Relaxed structures from a DFT study of SiMe3(NHSiMe3) adsorbed on bare TiN(100)

They can include metastable forms and reference structures, such as a clean host or a free molecule. Learned potentials proposed many of the starting structures, and made any amorphous part.

A slab (C6H19N53Si2Ti52), relaxed in r2SCAN+rVV10 with the first 52 atoms held:
132
Lattice="10.77 0 0 0 10.77 0 0 0 30" pbc="T T F"
N 0 0 5
Ti 2.071 0.414 5
N 4.142 0.828 5
Ti 6.213 1.243 5
N 8.285 1.657 5
Ti 10.356 2.071 5
N 1.657 2.485 5
Ti 3.728 2.9 5
N 5.799 3.314 5
Ti 7.87 3.728 5
N 9.941 4.142 5
Ti 1.243 4.557 5
N 3.314 4.971 5
Ti 5.385 5.385 5
N 7.456 5.799 5
Ti 9.527 6.213 5
N 0.828 6.628 5
Ti 2.9 7.042 5
N 4.971 7.456 5
Ti 7.042 7.87 5
N 9.113 8.285 5
Ti 0.414 8.699 5
N 2.485 9.113 5
Ti 4.557 9.527 5
N 6.628 9.941 5
Ti 8.699 10.356 5
Ti 0 0 7.112
N 2.071 0.414 7.112
Ti 4.142 0.828 7.112
N 6.213 1.243 7.112
Ti 8.285 1.657 7.112
N 10.356 2.071 7.112
Ti 1.657 2.485 7.112
N 3.728 2.9 7.112
Ti 5.799 3.314 7.112
N 7.87 3.728 7.112
Ti 9.941 4.142 7.112
N 1.243 4.557 7.112
Ti 3.314 4.971 7.112
N 5.385 5.385 7.112
Ti 7.456 5.799 7.112
N 9.527 6.213 7.112
Ti 0.828 6.628 7.112
N 2.9 7.042 7.112
Ti 4.971 7.456 7.112
N 7.042 7.87 7.112
Ti 9.113 8.285 7.112
N 0.414 8.699 7.112
Ti 2.485 9.113 7.112
N 4.557 9.527 7.112
Ti 6.628 9.941 7.112
N 8.699 10.356 7.112
Ti 2.074 0.412 9.216
N 4.143 0.828 9.237
Ti 6.216 1.234 9.227
N 8.285 1.655 9.235
Ti 10.355 2.07 9.217
N 1.657 2.486 9.237
Ti 3.729 2.9 9.219
N 5.8 3.313 9.238
Ti 7.869 3.729 9.219
N 9.94 4.144 9.235
Ti 1.241 4.564 9.224
N 3.314 4.971 9.237
Ti 5.385 5.387 9.218
N 7.457 5.802 9.24
Ti 9.531 6.223 9.234
N 0.827 6.629 9.235
Ti 2.89 7.041 9.224
N 4.971 7.456 9.238
Ti 7.051 7.879 9.233
Ti 0.405 8.69 9.238
N 2.485 9.112 9.24
Ti 4.566 9.528 9.224
N 6.629 9.94 9.233
Ti 8.693 10.346 9.235
N -0.001 10.767 9.236
N 9.113 8.284 9.252
Ti 0.006 0.009 11.221
Ti 4.137 0.831 11.227
Ti 8.287 1.661 11.223
Ti 1.657 2.485 11.226
Ti 5.801 3.316 11.228
Ti 9.936 4.136 11.219
Ti 3.318 4.968 11.226
Ti 7.452 5.796 11.23
Ti 4.966 7.451 11.225
Ti 2.492 9.118 11.226
Ti 0.834 6.624 11.252
Ti 9.111 8.285 11.28
Ti 6.621 9.94 11.254
N 2.073 0.417 11.383
N 6.211 1.251 11.377
N 10.358 2.072 11.378
N 3.728 2.9 11.382
N 7.87 3.727 11.384
N 1.245 4.547 11.37
N 5.383 5.383 11.383
N 9.525 6.207 11.375
N 2.905 7.041 11.378
N 7.038 7.86 11.374
N 0.419 8.708 11.398
N 4.55 9.526 11.376
N 8.702 10.363 11.377
H 0.513 5.673 13.471
H 6.63 8.96 13.498
H 6.63 10.766 13.461
H 1.209 7.318 13.621
H 9.589 0.966 13.722
H 10.244 8.995 13.712
H 8.405 5.573 13.812
C 6.753 9.874 14.091
C 0.718 6.498 14.162
N 9.484 8.62 14.277
C 9.276 0.755 14.75
H 5.928 9.9 14.808
C 8.517 5.889 14.854
H 1.458 6.119 14.871
Si 8.435 9.866 14.926
Si 9.932 7.099 15.02
H 8.598 1.559 15.053
H 7.572 6.335 15.175
H 10.165 0.817 15.383
H 8.681 4.991 15.454
C 8.081 9.592 16.744
C 10.37 7.222 16.839
H 7.584 8.639 16.94
H 0.318 8.024 17.029
H 0.073 6.282 17.138
H 7.396 10.381 17.07
H 8.973 9.646 17.369
H 9.511 7.376 17.491

A slab (C6H19N53Si2Ti52), relaxed in r2SCAN+rVV10 with the first 52 atoms held:
132
Lattice="10.77 0 0 0 10.77 0 0 0 30" pbc="T T F"
N 0 0 5
Ti 2.071 0.414 5
N 4.142 0.828 5
Ti 6.213 1.243 5
N 8.285 1.657 5
Ti 10.356 2.071 5
N 1.657 2.485 5
Ti 3.728 2.9 5
N 5.799 3.314 5
Ti 7.87 3.728 5
N 9.941 4.142 5
Ti 1.243 4.557 5
N 3.314 4.971 5
Ti 5.385 5.385 5
N 7.456 5.799 5
Ti 9.527 6.213 5
N 0.828 6.628 5
Ti 2.9 7.042 5
N 4.971 7.456 5
Ti 7.042 7.87 5
N 9.113 8.285 5
Ti 0.414 8.699 5
N 2.485 9.113 5
Ti 4.557 9.527 5
N 6.628 9.941 5
Ti 8.699 10.356 5
Ti 0 0 7.112
N 2.071 0.414 7.112
Ti 4.142 0.828 7.112
N 6.213 1.243 7.112
Ti 8.285 1.657 7.112
N 10.356 2.071 7.112
Ti 1.657 2.485 7.112
N 3.728 2.9 7.112
Ti 5.799 3.314 7.112
N 7.87 3.728 7.112
Ti 9.941 4.142 7.112
N 1.243 4.557 7.112
Ti 3.314 4.971 7.112
N 5.385 5.385 7.112
Ti 7.456 5.799 7.112
N 9.527 6.213 7.112
Ti 0.828 6.628 7.112
N 2.9 7.042 7.112
Ti 4.971 7.456 7.112
N 7.042 7.87 7.112
Ti 9.113 8.285 7.112
N 0.414 8.699 7.112
Ti 2.485 9.113 7.112
N 4.557 9.527 7.112
Ti 6.628 9.941 7.112
N 8.699 10.356 7.112
Ti 2.073 0.412 9.217
N 4.143 0.828 9.237
Ti 6.216 1.236 9.225
N 8.286 1.655 9.239
Ti 10.356 2.072 9.217
N 1.657 2.487 9.238
Ti 3.729 2.9 9.219
N 5.8 3.313 9.239
Ti 7.869 3.729 9.218
N 9.94 4.144 9.237
Ti 1.24 4.565 9.224
N 3.313 4.971 9.237
Ti 5.385 5.386 9.217
N 7.458 5.802 9.24
Ti 9.533 6.223 9.234
N 0.826 6.628 9.233
Ti 2.888 7.04 9.226
N 4.971 7.456 9.236
Ti 7.051 7.878 9.233
Ti 0.406 8.689 9.233
N 2.486 9.112 9.236
Ti 4.566 9.528 9.225
N 6.63 9.941 9.235
Ti 8.693 10.347 9.239
N 10.768 10.768 9.236
N 9.113 8.284 9.252
Ti 0.007 0.008 11.22
Ti 4.139 0.832 11.226
Ti 8.287 1.664 11.227
Ti 1.656 2.488 11.226
Ti 5.801 3.314 11.229
Ti 9.94 4.137 11.225
Ti 3.317 4.966 11.227
Ti 7.455 5.795 11.23
Ti 4.968 7.448 11.22
Ti 2.488 9.117 11.222
Ti 0.83 6.623 11.254
Ti 9.113 8.284 11.278
Ti 6.621 9.943 11.252
N 2.072 0.417 11.377
N 6.211 1.249 11.378
N 10.358 2.073 11.383
N 3.728 2.9 11.382
N 7.87 3.726 11.384
N 1.245 4.55 11.375
N 5.384 5.383 11.383
N 9.52 6.206 11.374
N 2.907 7.043 11.377
N 7.038 7.865 11.376
N 0.419 8.706 11.377
N 4.549 9.526 11.371
N 8.705 10.365 11.398
H 10.69 6.264 13.501
H 1.593 6.944 13.464
H 5.894 9.28 13.47
H 7.122 10.576 13.626
H 9.35 9.613 13.711
H 1.368 10.051 13.713
H 6.923 6.601 13.851
C 0.72 6.722 14.095
C 6.561 9.801 14.166
N 9.297 8.777 14.289
C 1.299 9.682 14.742
H 1.055 5.968 14.812
C 7.156 6.841 14.893
Si 0.08 8.278 14.929
H 5.912 10.331 14.866
Si 7.723 8.615 15.038
H 2.302 9.358 15.038
H 7.928 6.146 15.235
H 1.026 10.531 15.375
H 6.256 6.651 15.485
C 10.739 7.855 16.749
C 7.677 9.093 16.852
H 10.042 7.038 16.952
H 8.14 10.068 17.023
H 0.958 7.518 17.073
H 6.629 9.172 17.157
H 10.456 8.706 17.37
H 8.156 8.371 17.511

A slab (C6H19N53Si2Ti52), relaxed in r2SCAN+rVV10 with the first 52 atoms held:
132
Lattice="10.77 0 0 0 10.77 0 0 0 30" pbc="T T F"
N 0 0 5
Ti 2.071 0.414 5
N 4.142 0.828 5
Ti 6.213 1.243 5
N 8.285 1.657 5
Ti 10.356 2.071 5
N 1.657 2.485 5
Ti 3.728 2.9 5
N 5.799 3.314 5
Ti 7.87 3.728 5
N 9.941 4.142 5
Ti 1.243 4.557 5
N 3.314 4.971 5
Ti 5.385 5.385 5
N 7.456 5.799 5
Ti 9.527 6.213 5
N 0.828 6.628 5
Ti 2.9 7.042 5
N 4.971 7.456 5
Ti 7.042 7.87 5
N 9.113 8.285 5
Ti 0.414 8.699 5
N 2.485 9.113 5
Ti 4.557 9.527 5
N 6.628 9.941 5
Ti 8.699 10.356 5
Ti 0 0 7.112
N 2.071 0.414 7.112
Ti 4.142 0.828 7.112
N 6.213 1.243 7.112
Ti 8.285 1.657 7.112
N 10.356 2.071 7.112
Ti 1.657 2.485 7.112
N 3.728 2.9 7.112
Ti 5.799 3.314 7.112
N 7.87 3.728 7.112
Ti 9.941 4.142 7.112
N 1.243 4.557 7.112
Ti 3.314 4.971 7.112
N 5.385 5.385 7.112
Ti 7.456 5.799 7.112
N 9.527 6.213 7.112
Ti 0.828 6.628 7.112
N 2.9 7.042 7.112
Ti 4.971 7.456 7.112
N 7.042 7.87 7.112
Ti 9.113 8.285 7.112
N 0.414 8.699 7.112
Ti 2.485 9.113 7.112
N 4.557 9.527 7.112
Ti 6.628 9.941 7.112
N 8.699 10.356 7.112
N 0.002 0 9.234
Ti 2.083 0.409 9.233
Ti 6.201 1.243 9.235
N 8.282 1.656 9.232
Ti 10.358 2.071 9.216
N 1.66 2.485 9.236
Ti 3.737 2.889 9.239
N 5.798 3.312 9.233
Ti 7.863 3.727 9.222
N 9.941 4.142 9.236
Ti 1.246 4.559 9.216
N 3.316 4.97 9.241
Ti 5.386 5.377 9.224
N 7.455 5.801 9.237
Ti 9.527 6.215 9.218
N 0.829 6.629 9.237
Ti 2.899 7.051 9.224
N 4.97 7.457 9.239
Ti 7.039 7.874 9.221
N 9.113 8.286 9.238
Ti 0.421 8.701 9.226
N 2.487 9.114 9.233
Ti 4.551 9.538 9.239
N 6.624 9.943 9.24
Ti 8.694 10.354 9.22
N 4.142 0.828 9.254
Ti 10.767 0.003 11.219
Ti 8.293 1.654 11.214
Ti 1.647 2.492 11.221
Ti 5.807 3.317 11.246
Ti 9.942 4.143 11.224
Ti 3.311 4.976 11.228
Ti 7.458 5.804 11.226
Ti 0.826 6.622 11.226
Ti 4.976 7.45 11.225
Ti 9.111 8.286 11.228
Ti 6.632 9.944 11.241
Ti 4.133 0.827 11.29
Ti 2.485 9.104 11.252
N 2.061 0.416 11.374
N 6.219 1.244 11.373
N 10.355 2.074 11.377
N 3.719 2.905 11.398
N 7.88 3.731 11.367
N 1.24 4.559 11.383
N 5.387 5.389 11.382
N 9.527 6.213 11.381
N 2.9 7.035 11.376
N 7.045 7.868 11.384
N 0.405 8.696 11.375
N 4.563 9.522 11.379
N 8.701 10.358 11.381
H 5.25 3.484 13.544
H 3.413 9.03 13.529
H 1.614 9.117 13.453
H 6.965 2.978 13.561
H 0.739 1.351 13.685
H 5.961 9.98 13.725
H 3.499 1.966 13.776
H 7.464 0.145 13.877
C 2.496 9.215 14.101
N 3.86 1.115 14.203
C 6.047 3.027 14.151
C 6.534 10.645 14.385
C 0.962 1.068 14.718
Si 5.479 1.37 14.83
H 2.415 8.41 14.836
Si 2.573 0.141 14.898
H 6.233 3.738 14.961
H 0.13 0.448 15.068
H 0.964 1.982 15.318
H 6.804 10.062 15.269
C 5.592 1.569 16.692
C 2.826 10.584 16.724
H 6.616 1.88 16.923
H 3.7 9.96 16.921
H 4.925 2.353 17.058
H 1.953 10.03 17.083
H 2.913 0.723 17.321
H 5.393 0.66 17.256

A slab (C6H19N53Si2Ti52), relaxed in rev-vdW-DF2 with the first 52 atoms held:
132
Lattice="10.7851 0 0 0 10.7851 0 0 0 30.042" pbc="T T F"
N 0 0 5.007
Ti 2.074 0.415 5.007
N 4.148 0.829 5.007
Ti 6.222 1.245 5.007
N 8.297 1.659 5.007
Ti 10.37 2.074 5.007
N 1.659 2.489 5.007
Ti 3.733 2.904 5.007
N 5.807 3.319 5.007
Ti 7.881 3.733 5.007
N 9.955 4.148 5.007
Ti 1.245 4.563 5.007
N 3.319 4.978 5.007
Ti 5.393 5.393 5.007
N 7.466 5.807 5.007
Ti 9.54 6.222 5.007
N 0.829 6.637 5.007
Ti 2.904 7.052 5.007
N 4.978 7.466 5.007
Ti 7.052 7.881 5.007
N 9.126 8.297 5.007
Ti 0.415 8.711 5.007
N 2.489 9.126 5.007
Ti 4.563 9.54 5.007
N 6.637 9.955 5.007
Ti 8.711 10.37 5.007
Ti 0 0 7.122
N 2.074 0.415 7.122
Ti 4.148 0.829 7.122
N 6.222 1.245 7.122
Ti 8.297 1.659 7.122
N 10.37 2.074 7.122
Ti 1.659 2.489 7.122
N 3.733 2.904 7.122
Ti 5.807 3.319 7.122
N 7.881 3.733 7.122
Ti 9.955 4.148 7.122
N 1.245 4.563 7.122
Ti 3.319 4.978 7.122
N 5.393 5.393 7.122
Ti 7.466 5.807 7.122
N 9.54 6.222 7.122
Ti 0.829 6.637 7.122
N 2.904 7.052 7.122
Ti 4.978 7.466 7.122
N 7.052 7.881 7.122
Ti 9.126 8.297 7.122
N 0.415 8.711 7.122
Ti 2.489 9.126 7.122
N 4.563 9.54 7.122
Ti 6.637 9.955 7.122
N 8.711 10.37 7.122
Ti 2.076 0.413 9.226
Ti 6.224 1.236 9.236
N 8.296 1.658 9.248
Ti 10.37 2.074 9.227
Ti 3.735 2.904 9.229
Ti 7.88 3.733 9.228
N 9.954 4.15 9.249
Ti 1.243 4.57 9.233
Ti 5.392 5.394 9.227
Ti 9.545 6.229 9.241
N 0.829 6.638 9.247
Ti 2.896 7.052 9.234
Ti 7.058 7.889 9.24
Ti 0.409 8.704 9.244
Ti 4.571 9.541 9.234
N 6.638 9.954 9.247
Ti 8.705 10.363 9.242
N 0 10.783 9.25
N 4.149 0.829 9.252
N 1.659 2.49 9.251
N 5.808 3.317 9.252
N 3.319 4.978 9.251
N 7.467 5.809 9.254
N 4.978 7.467 9.252
N 9.126 8.296 9.261
N 2.489 9.126 9.253
Ti 0.006 0.008 11.236
Ti 4.144 0.832 11.243
Ti 8.298 1.662 11.237
Ti 1.66 2.49 11.242
Ti 5.809 3.32 11.244
Ti 9.951 4.143 11.236
Ti 3.322 4.976 11.242
Ti 7.464 5.804 11.244
Ti 4.974 7.462 11.241
Ti 2.494 9.13 11.243
Ti 0.835 6.635 11.261
Ti 9.126 8.296 11.277
Ti 6.633 9.953 11.266
N 2.076 0.418 11.398
N 6.221 1.251 11.393
N 10.372 2.075 11.393
N 3.733 2.904 11.396
N 7.881 3.733 11.398
N 1.246 4.556 11.386
N 5.391 5.391 11.397
N 9.537 6.217 11.391
N 2.908 7.052 11.394
N 7.05 7.872 11.39
N 0.418 8.719 11.413
N 4.558 9.54 11.392
N 8.715 10.376 11.393
H 0.371 5.855 13.457
H 6.656 10.772 13.524
H 6.714 8.957 13.592
H 9.566 1.057 13.792
H 1.354 7.33 13.823
H 10.284 9.081 13.8
H 8.344 5.791 14.126
C 6.794 9.889 14.178
C 0.729 6.53 14.256
N 9.578 8.732 14.459
C 9.249 0.87 14.832
H 1.387 5.919 14.894
H 5.949 9.901 14.885
H 8.535 1.664 15.107
Si 8.469 9.96 15.052
C 8.605 6.025 15.171
Si 10.053 7.223 15.219
H 10.139 0.983 15.471
H 8.847 5.077 15.678
H 7.71 6.445 15.656
C 8.108 9.709 16.881
C 10.627 7.417 17.003
H 0.61 8.201 17.09
H 7.668 8.724 17.097
H 7.371 10.467 17.192
H 0.296 6.47 17.338
H 9.002 9.832 17.509
H 9.814 7.658 17.7

A slab (C6H19N53Si2Ti52), relaxed in vdW-DF2 with the first 52 atoms held:
132
Lattice="11.0371 0 0 0 11.0371 0 0 0 30.744" pbc="T T F"
N 0 0 5.124
Ti 2.122 0.424 5.124
N 4.245 0.849 5.124
Ti 6.367 1.274 5.124
N 8.491 1.698 5.124
Ti 10.613 2.122 5.124
N 1.698 2.547 5.124
Ti 3.821 2.972 5.124
N 5.943 3.396 5.124
Ti 8.065 3.821 5.124
N 10.188 4.245 5.124
Ti 1.274 4.67 5.124
N 3.396 5.094 5.124
Ti 5.519 5.519 5.124
N 7.641 5.943 5.124
Ti 9.763 6.367 5.124
N 0.849 6.792 5.124
Ti 2.972 7.217 5.124
N 5.094 7.641 5.124
Ti 7.217 8.065 5.124
N 9.339 8.491 5.124
Ti 0.424 8.915 5.124
N 2.547 9.339 5.124
Ti 4.67 9.763 5.124
N 6.792 10.188 5.124
Ti 8.915 10.613 5.124
Ti 0 0 7.288
N 2.122 0.424 7.288
Ti 4.245 0.849 7.288
N 6.367 1.274 7.288
Ti 8.491 1.698 7.288
N 10.613 2.122 7.288
Ti 1.698 2.547 7.288
N 3.821 2.972 7.288
Ti 5.943 3.396 7.288
N 8.065 3.821 7.288
Ti 10.188 4.245 7.288
N 1.274 4.67 7.288
Ti 3.396 5.094 7.288
N 5.519 5.519 7.288
Ti 7.641 5.943 7.288
N 9.763 6.367 7.288
Ti 0.849 6.792 7.288
N 2.972 7.217 7.288
Ti 5.094 7.641 7.288
N 7.217 8.065 7.288
Ti 9.339 8.491 7.288
N 0.424 8.915 7.288
Ti 2.547 9.339 7.288
N 4.67 9.763 7.288
Ti 6.792 10.188 7.288
N 8.915 10.613 7.288
Ti 2.125 0.423 9.446
Ti 10.613 2.123 9.447
Ti 3.821 2.972 9.448
Ti 8.064 3.821 9.447
Ti 5.517 5.519 9.447
N 0.001 -0.001 9.479
N 4.245 0.849 9.48
Ti 6.368 1.269 9.453
N 8.49 1.698 9.476
N 1.698 2.548 9.48
N 5.943 3.396 9.481
N 10.187 4.245 9.478
Ti 1.273 4.675 9.452
N 3.396 5.094 9.48
N 7.641 5.944 9.482
Ti 9.768 6.371 9.457
N 0.849 6.793 9.472
Ti 2.966 7.217 9.452
N 5.094 7.641 9.481
Ti 7.219 8.069 9.454
N 9.339 8.49 9.48
Ti 0.422 8.909 9.457
N 2.547 9.339 9.482
Ti 4.674 9.764 9.452
N 6.792 10.187 9.473
Ti 8.911 10.61 9.456
Ti 0.005 0.005 11.509
Ti 4.243 0.851 11.516
Ti 8.49 1.7 11.51
Ti 1.698 2.548 11.516
Ti 5.944 3.397 11.517
Ti 10.185 4.241 11.511
Ti 3.399 5.092 11.515
Ti 7.639 5.942 11.517
Ti 0.855 6.791 11.522
Ti 5.092 7.638 11.516
Ti 9.337 8.492 11.521
Ti 2.55 9.342 11.516
Ti 6.787 10.184 11.521
N 1.274 4.667 11.647
N 9.76 6.365 11.649
N 8.918 10.615 11.649
N 2.123 0.426 11.654
N 6.367 1.276 11.65
N 10.613 2.122 11.652
N 3.821 2.972 11.653
N 8.066 3.82 11.654
N 5.518 5.517 11.654
N 2.973 7.217 11.653
N 7.216 8.063 11.651
N 0.424 8.919 11.666
N 4.668 9.763 11.651
H 0.232 6.396 13.894
H 7.13 10.616 13.936
H 9.76 1.057 14.39
H 10.515 9.347 14.507
H 1.45 7.451 14.664
H 6.797 9.068 14.747
H 8.439 6.241 14.761
C 0.648 6.731 14.851
C 7.078 10.113 14.909
H 1.092 5.852 15.327
N 9.913 9.059 15.276
C 9.466 0.954 15.441
H 6.274 10.601 15.469
H 8.73 1.737 15.652
C 8.766 6.342 15.802
Si 8.752 10.274 15.797
Si 10.293 7.46 15.909
H 10.352 1.153 16.05
H 8.973 5.338 16.187
H 7.925 6.747 16.375
C 10.885 7.518 17.709
C 8.414 10.086 17.65
H 0.698 8.196 17.82
H 7.974 9.115 17.895
H 0.172 6.522 18.028
H 7.701 10.853 17.968
H 9.322 10.205 18.247
H 10.104 7.845 18.398
